Relaxed structures from a DFT study of HCl adsorbed on bare Ge(100), with buckled dimers (p(2×2))

They can include metastable forms and reference structures, such as a clean host or a free molecule. Learned potentials proposed many of the starting structures, and made any amorphous part.

A slab (ClGe56H17), relaxed in r2SCAN+rVV10 with the first 32 atoms held:
74
Lattice="11.3135 0 0 0 11.3135 0 0 0 27" pbc="T T F"
H 3.683 0.842 5.007
H 9.322 0.855 5
H 4.815 1.974 5.007
H 10.459 1.992 5
H 0.855 3.665 5
H 6.498 3.683 5.007
H 1.992 4.802 5
H 7.63 4.815 5.007
H 3.665 6.511 5
H 9.34 6.498 5.007
H 4.802 7.649 5
H 10.472 7.63 5.007
H 0.842 9.34 5.007
H 6.511 9.322 5
H 1.974 10.472 5.007
H 7.649 10.459 5
Ge 2.828 0 5.938
Ge 8.485 0 5.938
Ge 0 2.828 5.938
Ge 5.657 2.828 5.938
Ge 2.828 5.657 5.938
Ge 8.485 5.657 5.938
Ge 0 8.485 5.938
Ge 5.657 8.485 5.938
Ge 1.414 1.414 7.353
Ge 7.071 1.414 7.353
Ge 4.243 4.243 7.353
Ge 9.899 4.243 7.353
Ge 1.414 7.071 7.353
Ge 7.071 7.071 7.353
Ge 4.243 9.899 7.353
Ge 9.899 9.899 7.353
Ge 11.307 0.009 8.763
Ge 8.538 2.784 8.756
Ge 2.782 2.874 8.758
Ge 5.649 5.667 8.76
Ge 11.31 5.654 8.764
Ge 2.873 8.449 8.761
Ge 8.441 8.527 8.764
Ge 5.668 11.29 8.754
Ge 4.215 1.414 10.058
Ge 7.104 4.223 10.067
Ge 9.86 7.087 10.102
Ge 1.433 9.878 10.091
Ge 9.926 1.395 10.265
Ge 1.386 4.269 10.256
Ge 4.267 7.062 10.259
Ge 7.051 9.917 10.268
Ge 5.668 2.799 11.401
Ge 2.816 0.018 11.482
Ge 8.45 5.665 11.498
Ge 0 8.48 11.476
Ge 8.485 0.004 11.718
Ge 11.3 2.852 11.727
Ge 2.821 5.672 11.697
Ge 5.655 8.489 11.738
Ge 4.255 4.082 12.914
Ge 7.114 1.59 13.039
Ge 1.547 1.471 13.081
Ge 9.727 4.219 13.074
Ge 7.206 7.105 13.101
Ge 1.448 7.222 13.071
Ge 9.874 9.758 13.058
Ge 4.083 9.882 13.066
Ge 4.987 0.702 13.822
Ge 10.611 6.358 13.839
Ge 0.696 10.629 13.865
Ge 6.295 4.975 13.951
Ge 3.329 2.438 14.566
Ge 8.044 3.256 14.703
Ge 8.937 8.056 14.676
Ge 2.389 8.931 14.682
H 4.209 4.061 15.916
Cl 4.963 5.103 16.34

A slab (ClGe56H17), relaxed in r2SCAN+rVV10 with the first 32 atoms held:
74
Lattice="11.3135 0 0 0 11.3135 0 0 0 27" pbc="T T F"
H 3.683 0.842 5.007
H 9.322 0.855 5
H 4.815 1.974 5.007
H 10.459 1.992 5
H 0.855 3.665 5
H 6.498 3.683 5.007
H 1.992 4.802 5
H 7.63 4.815 5.007
H 3.665 6.511 5
H 9.34 6.498 5.007
H 4.802 7.649 5
H 10.472 7.63 5.007
H 0.842 9.34 5.007
H 6.511 9.322 5
H 1.974 10.472 5.007
H 7.649 10.459 5
Ge 2.828 0 5.938
Ge 8.485 0 5.938
Ge 0 2.828 5.938
Ge 5.657 2.828 5.938
Ge 2.828 5.657 5.938
Ge 8.485 5.657 5.938
Ge 0 8.485 5.938
Ge 5.657 8.485 5.938
Ge 1.414 1.414 7.353
Ge 7.071 1.414 7.353
Ge 4.243 4.243 7.353
Ge 9.899 4.243 7.353
Ge 1.414 7.071 7.353
Ge 7.071 7.071 7.353
Ge 4.243 9.899 7.353
Ge 9.899 9.899 7.353
Ge 11.305 0.009 8.76
Ge 8.531 2.784 8.761
Ge 2.783 2.874 8.759
Ge 0.011 5.646 8.76
Ge 5.648 5.665 8.76
Ge 2.873 8.439 8.761
Ge 8.44 8.53 8.757
Ge 5.663 11.307 8.761
Ge 4.218 1.441 10.08
Ge 7.092 4.22 10.079
Ge 9.879 7.093 10.073
Ge 1.438 9.88 10.079
Ge 9.93 1.399 10.265
Ge 1.393 4.263 10.267
Ge 4.257 7.039 10.265
Ge 7.049 9.92 10.258
Ge 5.662 2.828 11.466
Ge 8.491 5.658 11.459
Ge 0.001 8.482 11.459
Ge 2.832 11.31 11.465
Ge 8.489 0.003 11.707
Ge 0.013 2.828 11.736
Ge 2.828 5.643 11.737
Ge 5.652 8.48 11.707
Ge 7.104 1.568 13.031
Ge 7.208 7.088 13.039
Ge 9.878 9.759 13.04
Ge 4.087 9.863 13.031
Ge 1.589 1.442 13.077
Ge 4.211 4.066 13.078
Ge 9.739 4.212 13.065
Ge 1.439 7.229 13.064
Ge 6.352 4.945 13.838
Ge 0.708 10.614 13.838
Ge 5.02 0.633 13.895
Ge 10.614 6.352 13.868
Ge 8.904 8.062 14.621
Ge 3.295 2.358 14.72
Ge 8.039 3.252 14.666
Ge 2.402 8.928 14.667
H 7.273 9.698 15.695
Cl 6.432 10.546 16.238

A slab (ClGe56H17), relaxed in r2SCAN+rVV10 with the first 32 atoms held:
74
Lattice="11.3135 0 0 0 11.3135 0 0 0 27" pbc="T T F"
H 3.683 0.842 5.007
H 9.322 0.855 5
H 4.815 1.974 5.007
H 10.459 1.992 5
H 0.855 3.665 5
H 6.498 3.683 5.007
H 1.992 4.802 5
H 7.63 4.815 5.007
H 3.665 6.511 5
H 9.34 6.498 5.007
H 4.802 7.649 5
H 10.472 7.63 5.007
H 0.842 9.34 5.007
H 6.511 9.322 5
H 1.974 10.472 5.007
H 7.649 10.459 5
Ge 2.828 0 5.938
Ge 8.485 0 5.938
Ge 0 2.828 5.938
Ge 5.657 2.828 5.938
Ge 2.828 5.657 5.938
Ge 8.485 5.657 5.938
Ge 0 8.485 5.938
Ge 5.657 8.485 5.938
Ge 1.414 1.414 7.353
Ge 7.071 1.414 7.353
Ge 4.243 4.243 7.353
Ge 9.899 4.243 7.353
Ge 1.414 7.071 7.353
Ge 7.071 7.071 7.353
Ge 4.243 9.899 7.353
Ge 9.899 9.899 7.353
Ge 11.304 0.008 8.76
Ge 8.53 2.782 8.761
Ge 2.783 2.874 8.757
Ge 0.006 5.651 8.761
Ge 5.649 5.666 8.76
Ge 2.875 8.441 8.761
Ge 8.439 8.531 8.76
Ge 5.668 11.303 8.76
Ge 4.22 1.435 10.073
Ge 7.093 4.221 10.079
Ge 9.872 7.096 10.082
Ge 1.434 9.875 10.079
Ge 9.915 1.384 10.265
Ge 1.393 4.264 10.258
Ge 4.273 7.056 10.265
Ge 7.05 9.921 10.268
Ge 2.832 -0.001 11.459
Ge 5.656 2.823 11.458
Ge 8.486 5.651 11.467
Ge 0.004 8.482 11.467
Ge 11.309 2.826 11.707
Ge 2.832 5.662 11.707
Ge 5.669 8.486 11.737
Ge 8.485 11.302 11.737
Ge 1.552 1.435 13.037
Ge 4.226 4.107 13.036
Ge 9.746 4.208 13.034
Ge 1.45 7.225 13.034
Ge 7.1 1.575 13.065
Ge 7.246 7.103 13.078
Ge 9.871 9.727 13.077
Ge 4.083 9.872 13.064
Ge 6.367 4.962 13.839
Ge 0.698 10.606 13.839
Ge 4.962 0.697 13.867
Ge 10.675 6.296 13.887
Ge 3.253 2.407 14.611
Ge 8.06 3.274 14.669
Ge 8.954 8.02 14.717
Ge 2.384 8.912 14.669
H 1.705 3.942 15.713
Cl 0.842 4.799 16.226

A slab (ClGe56H17), relaxed in r2SCAN+rVV10 with the first 32 atoms held:
74
Lattice="11.3135 0 0 0 11.3135 0 0 0 27" pbc="T T F"
H 3.683 0.842 5.007
H 9.322 0.855 5
H 4.815 1.974 5.007
H 10.459 1.992 5
H 0.855 3.665 5
H 6.498 3.683 5.007
H 1.992 4.802 5
H 7.63 4.815 5.007
H 3.665 6.511 5
H 9.34 6.498 5.007
H 4.802 7.649 5
H 10.472 7.63 5.007
H 0.842 9.34 5.007
H 6.511 9.322 5
H 1.974 10.472 5.007
H 7.649 10.459 5
Ge 2.828 0 5.938
Ge 8.485 0 5.938
Ge 0 2.828 5.938
Ge 5.657 2.828 5.938
Ge 2.828 5.657 5.938
Ge 8.485 5.657 5.938
Ge 0 8.485 5.938
Ge 5.657 8.485 5.938
Ge 1.414 1.414 7.353
Ge 7.071 1.414 7.353
Ge 4.243 4.243 7.353
Ge 9.899 4.243 7.353
Ge 1.414 7.071 7.353
Ge 7.071 7.071 7.353
Ge 4.243 9.899 7.353
Ge 9.899 9.899 7.353
Ge 11.305 0.013 8.759
Ge 8.52 2.789 8.756
Ge 2.786 2.871 8.758
Ge 0.007 5.656 8.762
Ge 5.648 5.661 8.764
Ge 2.874 8.441 8.756
Ge 8.444 8.526 8.765
Ge 5.672 11.295 8.757
Ge 4.244 1.443 10.067
Ge 7.107 4.231 10.095
Ge 9.881 7.095 10.096
Ge 1.44 9.879 10.078
Ge 9.908 1.395 10.248
Ge 1.391 4.264 10.256
Ge 4.26 7.052 10.257
Ge 7.045 9.91 10.267
Ge 2.842 0.017 11.443
Ge 5.635 2.849 11.461
Ge 8.473 5.69 11.486
Ge 0.01 8.501 11.482
Ge 8.476 0.008 11.711
Ge 11.262 2.866 11.698
Ge 2.807 5.674 11.712
Ge 5.668 8.454 11.728
Ge 1.436 1.37 12.981
Ge 7.126 1.608 13.042
Ge 4.316 4.215 13.006
Ge 4.062 9.822 13.03
Ge 9.7 4.211 13.082
Ge 7.195 7.04 13.069
Ge 1.416 7.211 13.075
Ge 9.816 9.732 13.066
Ge 5.082 0.563 13.81
Ge 10.573 6.353 13.838
Ge 0.647 10.548 13.863
Ge 3.338 2.313 14.198
Ge 6.261 5.079 14.242
Ge 8.033 3.259 14.735
Ge 8.875 8.03 14.665
Ge 2.389 8.9 14.688
H 3.078 2.524 15.696
Cl 5.496 5.768 16.195
